Relaxed crystal structures

Ba2Mg3H10 (C2/m), relaxed in r2SCAN:
{"group": "C2/m", "cell": {"a": 17.936, "b": 5.835, "c": 7.836, "beta": 111.92}, "sites": [["Ba", "4i", 0.1149, 0, 0.7238], ["Ba", "4i", 0.215, 0, 0.3064], ["Mg", "4g", 0, 0.2457, 0], ["Mg", "4i", 0.3266, 0, 0.988], ["Mg", "4i", 0.4268, 0, 0.5547], ["H", "4e", 0.25, 0.25, 0], ["H", "4h", 0, 0.2811, 0.5], ["H", "4i", 0.0226, 0, 0.1804], ["H", "4i", 0.2671, 0, 0.7265], ["H", "4i", 0.3651, 0, 0.2552], ["H", "4i", 0.4771, 0, 0.8231], ["H", "8j", 0.1097, 0.2405, 0.0177], ["H", "8j", 0.1502, 0.2639, 0.4847]]}

LiMgAlH6 (P321), relaxed in r2SCANh:
{"group": "P321", "cell": {"a": 7.937, "c": 4.343}, "sites": [["Li", "3e", 0.2953, 0, 0], ["Mg", "3f", 0.6374, 0, 0.5], ["Al", "1b", 0, 0, 0.5], ["Al", "2d", "1/3", "2/3", 0.0033], ["H", "6g", 0.0941, 0.8852, 0.2812], ["H", "6g", 0.127, 0.5461, 0.2293], ["H", "6g", 0.2223, 0.7626, 0.7789]]}

LiMgAl2 (F-43m), relaxed in r2SCAN:
{"group": "F-43m", "cell": {"a": 6.537}, "sites": [["Al", "4a", 0, 0, 0], ["Al", "4c", 0.25, 0.25, 0.25], ["Li", "4b", 0.5, 0.5, 0.5], ["Mg", "4d", 0.75, 0.75, 0.75]]}

LiMgAl2 (Fm-3m), relaxed in r2SCAN:
{"group": "Fm-3m", "cell": {"a": 6.574}, "sites": [["Li", "4a", 0, 0, 0], ["Mg", "4b", 0.5, 0.5, 0.5], ["Al", "8c", 0.25, 0.25, 0.25]]}

LiMgH3 (R3c), relaxed in r2SCAN:
{"group": "R3c", "cell": {"a": 4.938, "c": 13.301}, "sites": [["Li", "6a", 0, 0, 0], ["Mg", "6a", 0, 0, 0.2089], ["H", "18b", 0.0379, 0.3614, 0.2755]]}

Rb2Mg3H8 (C2/m), relaxed in r2SCAN:
{"group": "C2/m", "cell": {"a": 13.005, "b": 6.268, "c": 5.249, "beta": 109.43}, "sites": [["Rb", "4i", 0.2798, 0, 0.8342], ["Mg", "2a", 0, 0, 0], ["Mg", "4h", 0, 0.2583, 0.5], ["H", "4i", 0.0844, 0, 0.4035], ["H", "4i", 0.4029, 0, 0.5067], ["H", "8j", 0.0806, 0.2099, 0.8752]]}

Rb2Mg3H8 (R-3m), relaxed in r2SCAN:
{"group": "R-3m", "cell": {"a": 6.222, "c": 18.225}, "sites": [["Rb", "6c", 0, 0, 0.1447], ["Mg", "9e", 0.5, 0, 0], ["H", "6c", 0, 0, 0.3945], ["H", "18h", 0.808, 0.192, 0.0538]]}

LaMg2H7 (P41212), relaxed in r2SCAN:
{"group": "P4_12_12", "cell": {"a": 6.334, "c": 9.542}, "sites": [["La", "4a", 0.2285, 0.2285, 0], ["Mg", "8b", 0.023, 0.7375, 0.8993], ["H", "4a", 0.7404, 0.7404, 0], ["H", "8b", 0.0337, 0.9684, 0.3793], ["H", "8b", 0.0635, 0.434, 0.8229], ["H", "8b", 0.1655, 0.699, 0.5059]]}
